Relaxed surfaces of Cs2Mg2RhSb3O12 (P-1)

Miller indices refer to the conventional cell with roughly a = 10.2 Å, b = 10.7 Å, c = 6.1 Å, alpha = 106.7°, beta = 90.0°, gamma = 90.0°. A slab's termination, or an adsorbate's site, needn't be the most stable one. Unless it was free, the lattice is the bulk crystal's, which may come from another functional.

A (10-1) slab (12 Cs, 12 Mg, 72 O, 6 Rh and 18 Sb atoms), relaxed in r2SCAN with the first 56 atoms held:
120
Lattice="10.6645 0 0 1.544 11.7256 0 0 0 32.1948" pbc="T T F"
O 7.632 6.007 12.599
O 7.671 3.143 12.75
O 8.584 8.792 12.731
O 7.312 0.054 12.787
Sb 1.048 6.893 12.799
O 5.915 7.913 13.085
O 4.507 5.592 13.29
Cs 4.954 2.712 13.38
O 1.656 5.199 13.761
O 2.837 7.614 13.806
O 10.423 10.133 14.136
O 9.12 1.344 14.244
O 9.544 4.417 14.159
Mg 6.375 6.224 14.234
Cs 1.103 2.251 14.268
O 10.627 7.254 14.339
Mg 9.072 8.537 14.719
Sb 3.25 5.858 14.785
Sb 9.354 11.721 14.785
Mg 8.093 3.179 14.851
O 6.538 4.462 15.231
Mg 10.79 5.493 15.335
Cs 5.397 9.465 15.302
O 8.045 10.372 15.326
O 6.742 1.583 15.433
O 7.621 7.3 15.41
O 3.663 4.102 15.764
O 4.844 6.518 15.809
Cs 1.546 9.004 16.189
O 1.994 6.124 16.28
O 0.585 3.803 16.485
O 8.581 2.924 16.839
Sb 5.452 4.823 16.771
O 9.494 8.573 16.82
O 9.853 11.663 16.783
O 9.533 5.71 16.97
Sb 8.198 7.14 17.239
Rh 2.344 4.391 17.335
Rh 8.448 10.254 17.335
Sb 7.154 1.643 17.43
O 5.819 3.073 17.699
O 5.858 0.209 17.85
O 6.771 5.859 17.831
Sb 9.899 3.96 17.898
O 7.043 8.846 17.886
O 4.102 4.979 18.184
O 2.694 2.658 18.389
Cs 4.685 11.504 18.48
O 10.507 2.265 18.861
O 1.024 4.681 18.905
O 8.61 7.199 19.236
O 7.731 1.483 19.259
Mg 4.562 3.29 19.334
O 8.851 10.136 19.343
O 8.814 4.321 19.438
Cs 11.499 11.043 19.367
Cs 1.909 5.914 7.267
O 6.496 8.694 8.239
Cs 6.762 5.514 8.328
O 3.668 7.783 8.588
O 10.484 4.38 8.732
O 11.159 7.363 8.938
O 10.755 1.45 9.157
Mg 8.181 9.055 9.338
O 1.741 10.221 9.424
Sb 5.105 8.484 9.567
Mg 11.107 11.581 9.725
Sb 9.784 2.948 9.765
Mg 10.006 6.134 9.812
Mg 1.933 8.338 9.871
O 8.328 1.628 10.17
O 8.368 7.316 10.163
Cs 5.757 0.601 10.324
O 9.408 10.321 10.254
O 8.555 4.48 10.403
O 5.57 6.894 10.711
O 6.645 9.377 10.721
Cs 3.409 11.722 10.942
O 3.895 8.957 11.073
O 2.42 6.713 11.383
Sb 7.266 7.724 11.704
O 10.152 2.892 11.757
O 10.409 5.826 11.763
O 11.329 8.618 11.846
O 11.302 11.539 11.789
Sb 10.043 10.052 12.117
Rh 8.709 1.471 12.243
Rh 4.155 7.284 12.21
Sb 8.965 4.579 12.346
Mg 7.375 5.601 19.832
Sb 1.447 2.945 19.866
Sb 7.585 8.757 19.872
Mg 6.288 0.268 19.998
O 4.706 1.532 20.378
O 5.852 4.373 20.391
O 6.345 10.283 20.38
Mg 8.904 2.589 20.466
O 6.251 7.385 20.5
Cs 3.419 6.54 20.696
O 1.808 1.221 20.864
O 3.024 3.598 20.898
O 10.798 3.214 21.364
O 9.375 0.934 21.711
O 7.997 8.737 21.842
Sb 3.612 1.897 21.949
O 7.691 5.633 21.955
O 8.197 11.591 22.006
Sb 6.215 4.261 22.24
O 7.717 2.944 22.252
Sb 6.691 10.445 22.314
Rh 0.498 1.668 22.449
Rh 6.667 7.285 22.401
O 3.871 0.098 22.76
O 4.96 2.947 22.945
O 5.399 5.87 23.026
O 5.751 8.953 23.091
Sb 8.213 1.263 23.298
O 2.157 2.2 23.258
Cs 10.179 4.944 23.609
O 9.949 2.04 23.945

A (301) slab (16 Cs, 16 Mg, 96 O, 8 Rh and 24 Sb atoms), relaxed in r2SCAN with the first 79 atoms held:
160
Lattice="10.6645 0 0 4.9564 20.3986 0 0 0 30.3642" pbc="T T F"
Cs 8.411 14.787 12.472
O 7.15 19.38 12.457
O 4.64 3.405 12.674
Sb 5.99 1.992 12.831
O 1.562 4.126 12.973
O 4.957 10.746 13.145
O 14.049 15.953 13.14
Sb 14.462 17.95 13.08
O 7.076 0.452 13.193
O 15.038 19.779 13.239
Rh 2.882 2.556 13.263
O 9.352 4.66 13.332
O 6.346 5.731 13.286
Rh 5.36 12.755 13.263
Sb 6.923 7.56 13.446
O 7.335 9.557 13.385
O 5.763 14.764 13.38
O 4.201 0.985 13.553
Sb 10.438 3.12 13.694
O 1.123 1.707 13.851
O 3.569 6.13 14.069
Cs 12.974 10.723 14.053
Mg 5.1 4.555 14.363
Mg 8.631 0.073 14.476
O 11.383 6.601 14.461
Cs 9.123 11.61 14.513
O 13.166 18.37 14.513
O 6.357 2.921 14.581
O 9.119 2.061 14.73
Sb 1.975 5.106 14.728
O 5.496 8.152 14.726
O 3.955 13.307 14.671
Sb 4.453 15.306 14.728
O 4.952 17.304 14.786
O 8.258 7.292 14.876
O 6.406 12.241 14.944
Cs 10.449 19.001 14.943
O 3.232 3.611 14.995
Mg 5.984 10.14 14.981
Mg 9.515 5.657 15.093
O 11.046 4.083 15.388
Cs 6.598 19.888 15.404
O 2.827 8.506 15.606
Sb 4.177 7.093 15.763
O 10.414 9.227 15.904
Sb 7.692 2.653 16.011
O 7.28 0.656 16.071
O 5.263 5.553 16.124
O 13.808 15.847 16.077
O 8.269 4.482 16.17
Rh 11.733 7.657 16.194
O 4.533 10.832 16.218
Rh 14.211 17.856 16.194
O 7.539 9.761 16.264
O 5.522 14.658 16.317
O 14.615 19.865 16.311
Sb 5.11 12.661 16.377
O 2.388 6.086 16.484
Sb 8.625 8.221 16.625
O 9.975 6.808 16.782
O 12.421 11.231 17
Cs 11.161 15.824 16.984
Mg 3.287 9.656 17.295
O 6.396 3.073 17.444
Mg 6.818 5.174 17.407
O 9.57 11.702 17.393
Cs 7.31 16.711 17.445
O 4.544 8.022 17.512
O 12.807 18.408 17.602
Sb 8.349 0.008 17.66
O 8.847 2.006 17.717
O 7.306 7.162 17.662
Sb 10.827 10.207 17.66
O 3.683 13.253 17.658
O 6.445 12.393 17.807
Cs 3.679 3.703 17.875
O 12.083 8.712 17.927
Mg 4.171 15.241 17.912
O 4.593 17.342 17.875
Cs 5.867 0.616 8.186
O 13.865 18.49 8.783
O 9.889 1.843 9.072
Mg 14.508 20.234 9.392
Cs 1.446 3.403 9.667
O 11.373 18.846 9.743
Sb 12.813 17.405 9.937
O 6.126 10.315 10.005
O 8.35 19.453 10.045
Sb 5.737 12.883 10.145
O 13.852 15.846 10.198
O 8.909 4.365 10.325
O 11.053 16.457 10.312
Rh 9.727 17.933 10.312
O 8.014 0.714 10.369
O 5.497 19.812 10.358
Sb 8.778 2.484 10.53
O 6.335 14.663 10.476
O 7.967 16.994 10.753
Sb 6.638 18.369 10.873
O 5.357 1.049 11.123
Cs 4.314 5.936 11.172
Cs 12.218 13.961 11.426
Mg 11.839 19.894 11.446
O 2.481 1.505 11.525
O 4.309 13.209 11.546
Mg 4.749 15.339 11.491
Cs 10.787 6.908 11.624
O 13.13 18.316 11.681
Sb 3.77 0.068 11.757
O 7.271 3.056 11.798
Sb 6.184 10.062 11.836
O 5.256 17.33 11.8
O 10.126 2.177 11.927
O 6.744 12.134 11.872
O 5.627 8.208 11.986
O 9.972 18.899 12.005
Mg 7.904 5.069 12.082
O 8.21 7.077 12.085
Mg 0.674 0.531 12.178
Mg 7.705 10.725 18.092
O 9.224 9.186 18.292
Cs 10.55 4.496 18.404
O 11.541 13.576 18.418
Sb 13.017 12.222 18.766
O 8.568 14.298 18.782
O 6.935 0.654 18.882
O 5.448 5.763 18.936
Sb 5.894 7.783 18.89
Rh 7.322 2.554 19.06
O 6.371 9.609 19.077
O 3.397 10.624 19.117
Rh 9.879 12.743 19.103
O 5.701 14.89 19.187
O 13.308 16.043 19.192
O 7.858 4.52 19.316
O 14.288 19.727 19.31
O 11.199 11.183 19.403
Sb 14.137 17.786 19.355
Sb 6.721 13.294 19.592
O 8.199 11.924 19.722
Mg 12.067 14.743 20.14
O 10.676 16.176 20.205
O 4.51 8.077 20.301
Mg 5.003 10.435 20.299
O 7.854 16.828 20.285
O 5.919 3.155 20.363
O 13.246 13.191 20.37
Sb 6.371 5.053 20.518
Sb 9.011 15.328 20.463
O 6.968 7.126 20.585
O 5.638 12.216 20.674
Mg 6.065 16.123 20.692
O 10.139 13.684 20.824
O 4.606 17.394 20.804
Cs 12.38 8.777 20.875
O 7.376 14.405 21.244
Rh 5.626 7.788 21.854
O 5.427 5.793 22.053
O 5.392 9.56 22.204
Cs 7.691 11.624 22.644

A (201) slab (12 Cs, 12 Mg, 72 O, 6 Rh and 18 Sb atoms), relaxed in r2SCAN with the first 42 atoms held:
120
Lattice="10.6645 0 0 -3.8951 15.5759 0 0 0 27.6821" pbc="T T F"
Cs 3.41 6.946 11.814
Sb 8.736 0.45 12.029
O 9.148 2.422 12.346
O 6.77 3.635 12.334
O 7.037 10.383 12.256
O 4.275 11.256 12.271
Cs -0.441 7.731 12.433
Mg 3.018 12.902 12.365
O 1.487 14.504 12.372
Rh 7.173 5.586 12.827
O 1.15 11.856 12.808
Sb -0.107 13.374 12.827
O -1.363 14.893 12.846
Cs 4.122 3.442 13.221
O 7.576 7.537 13.32
O 5.198 8.751 13.309
O -1.701 12.245 13.282
Mg -3.232 13.847 13.289
O 7.309 0.79 13.398
O 6.176 15.493 13.383
Sb 5.61 10.723 13.625
Cs 0.271 4.227 13.84
Mg 7.797 2.695 14.023
O 6.187 12.49 14.126
Sb 2.095 15.131 14.217
O 4.64 0.972 14.329
O 5.768 5.864 14.314
O 3.181 13.55 14.282
O 8.219 4.765 14.381
Rh 2.882 0.028 14.747
Sb 6.266 7.816 14.747
O 0.306 14.006 14.736
O 1.562 1.625 14.757
O 4.314 10.866 15.112
O 9.352 2.081 15.211
O 6.765 9.767 15.179
O -2.772 14.659 15.165
Sb 10.438 0.5 15.276
O 6.346 3.142 15.368
Mg 4.736 12.936 15.471
Cs 1.597 11.404 15.653
Sb 6.923 4.908 15.868
O 9.438 0.918 7.412
Cs 0.462 5.325 7.992
O 8.635 6.091 8.295
Sb 6.665 11.733 8.252
O 5.731 6.808 8.465
O 6.845 13.592 8.543
O 3.299 9.956 8.578
Mg 4.479 8.153 8.72
O 2.671 7.396 8.772
Rh 9.293 1.324 9.044
O 0.414 10.493 8.978
Sb 1.59 8.927 9.107
Cs 2.155 14.592 9.252
Sb 7.227 6.313 9.494
O 0.043 7.909 9.488
O -2.645 11.046 9.547
O 6.937 4.269 9.565
Mg -1.398 9.287 9.572
O 5.18 11.89 9.606
O 9.647 3.055 9.655
Cs -1.75 15.306 9.781
O 7.849 8.088 10.168
Mg 5.831 13.702 10.281
O 7.792 1.444 10.381
Sb 3.868 10.653 10.394
O 10.065 0.271 10.467
O 4.948 9.065 10.451
O 2.548 12.113 10.484
Sb 8.091 3.501 10.895
Rh 0.791 11.176 10.911
O -0.527 12.754 10.918
O 2.111 9.581 10.956
O 6.19 6.383 11.293
O -0.937 10.203 11.362
O 7.307 13.192 11.408
O 4.29 14.273 11.45
O 8.693 5.278 11.5
Sb -2.288 11.602 11.46
Mg 6.546 8.452 11.598
O 6.389 0.154 16.088
O 7.461 6.883 16.148
O 5.199 14.857 16.051
Mg 5.072 1.808 16.218
O 3.562 3.388 16.185
O 4.975 8.022 16.215
Cs -2.3 12.317 16.409
O 3.243 0.732 16.651
Sb 2.004 2.262 16.67
O 0.603 3.759 16.713
Rh 5.297 9.984 16.738
O 0.407 1.144 17.107
Mg 9.553 2.614 17.205
O 8.296 4.338 17.187
O 5.583 5.342 17.218
O 5.72 11.9 17.23
O 3.304 13.189 17.177
Cs -1.396 8.837 17.442
Sb 3.793 15.147 17.552
O 2.649 5.551 17.668
Mg 6.224 7.217 17.739
O 3.751 10.291 17.69
O 8.24 1.416 17.946
O 6.456 9.216 17.992
Sb 4.104 4.249 18.078
O 5.159 2.604 18.157
O -0.099 6.328 18.246
Rh 1.085 4.654 18.355
O 2.335 3.057 18.524
Sb 4.398 12.33 18.627
Sb 8.957 5.388 18.668
O 5.024 14.219 18.8
Mg 6.645 1.765 18.909
O 2.381 15.462 18.87
O 7.674 6.666 19.099
O -0.712 3.846 19.217
Cs 3.477 0.145 19.446
Cs 3.237 7.744 19.432
O 4.436 5.049 19.733

A (201) slab (12 Cs, 12 Mg, 72 O, 6 Rh and 18 Sb atoms), relaxed in r2SCAN with the first 42 atoms held:
120
Lattice="10.6645 0 0 -3.8951 15.5759 0 0 0 27.6821" pbc="T T F"
Cs 3.41 6.946 11.814
Sb 8.736 0.45 12.029
O 9.148 2.422 12.346
O 6.77 3.635 12.334
O 7.037 10.383 12.256
O 4.275 11.256 12.271
Cs -0.441 7.731 12.433
Mg 3.018 12.902 12.365
O 1.487 14.504 12.372
Rh 7.173 5.586 12.827
O 1.15 11.856 12.808
Sb -0.107 13.374 12.827
O -1.363 14.893 12.846
Cs 4.122 3.442 13.221
O 7.576 7.537 13.32
O 5.198 8.751 13.309
O -1.701 12.245 13.282
Mg -3.232 13.847 13.289
O 7.309 0.79 13.398
O 6.176 15.493 13.383
Sb 5.61 10.723 13.625
Cs 0.271 4.227 13.84
Mg 7.797 2.695 14.023
O 6.187 12.49 14.126
Sb 2.095 15.131 14.217
O 4.64 0.972 14.329
O 5.768 5.864 14.314
O 3.181 13.55 14.282
O 8.219 4.765 14.381
Rh 2.882 0.028 14.747
Sb 6.266 7.816 14.747
O 0.306 14.006 14.736
O 1.562 1.625 14.757
O 4.314 10.866 15.112
O 9.352 2.081 15.211
O 6.765 9.767 15.179
O -2.772 14.659 15.165
Sb 10.438 0.5 15.276
O 6.346 3.142 15.368
Mg 4.736 12.936 15.471
Cs 1.597 11.404 15.653
Sb 6.923 4.908 15.868
O 9.707 0.959 7.436
Cs 0.465 5.304 7.993
O 8.638 6.09 8.301
Sb 6.661 11.725 8.254
O 5.738 6.806 8.477
O 6.847 13.582 8.542
O 3.3 9.954 8.578
Mg 4.484 8.149 8.725
O 2.675 7.393 8.784
O 0.42 10.499 8.989
Rh 9.373 1.339 9.052
Sb 1.594 8.926 9.106
Cs 2.178 14.634 9.269
Sb 7.232 6.302 9.506
O 0.04 7.913 9.47
O -2.646 11.038 9.549
O 6.931 4.266 9.567
Mg -1.403 9.284 9.574
O 5.179 11.891 9.609
O 9.66 3.086 9.671
Cs -1.754 15.301 9.745
O 7.854 8.078 10.181
Mg 5.834 13.708 10.282
O 7.81 1.442 10.383
Sb 3.869 10.653 10.395
O 10.083 0.254 10.489
O 4.949 9.066 10.453
O 2.543 12.111 10.483
Sb 8.091 3.486 10.891
Rh 0.792 11.176 10.913
O -0.526 12.752 10.919
O 2.109 9.58 10.958
O 6.187 6.38 11.302
O -0.933 10.204 11.364
O 7.309 13.189 11.408
O 8.678 5.28 11.49
Sb -2.288 11.602 11.46
O 4.29 14.269 11.456
Mg 6.545 8.453 11.601
O 6.387 0.153 16.089
O 5.2 14.857 16.052
Mg 5.077 1.806 16.218
O 3.561 3.389 16.188
O 7.46 6.88 16.151
O 4.973 8.019 16.212
Cs -2.306 12.309 16.403
O 3.242 0.731 16.649
Sb 2.004 2.261 16.67
O 0.603 3.76 16.713
Rh 5.294 9.982 16.737
O 0.407 1.145 17.108
Mg 9.549 2.611 17.204
O 8.295 4.334 17.187
O 5.582 5.339 17.22
O 5.719 11.898 17.23
O 3.303 13.187 17.175
Cs -1.417 8.851 17.48
Sb 3.793 15.142 17.554
O 2.649 5.552 17.678
Mg 6.22 7.217 17.74
O 3.745 10.295 17.698
O 8.238 1.413 17.948
O 6.441 9.207 18.008
Sb 4.106 4.245 18.079
O 5.158 2.6 18.159
O -0.099 6.329 18.24
Rh 1.086 4.655 18.352
O 2.334 3.058 18.524
Sb 4.394 12.321 18.626
Sb 8.958 5.388 18.662
O 5.022 14.216 18.8
Mg 6.643 1.758 18.912
O 2.378 15.458 18.87
O 7.671 6.657 19.103
O -0.706 3.849 19.213
Cs 3.477 0.13 19.443
Cs 3.254 7.772 19.424
O 4.43 5.047 19.734
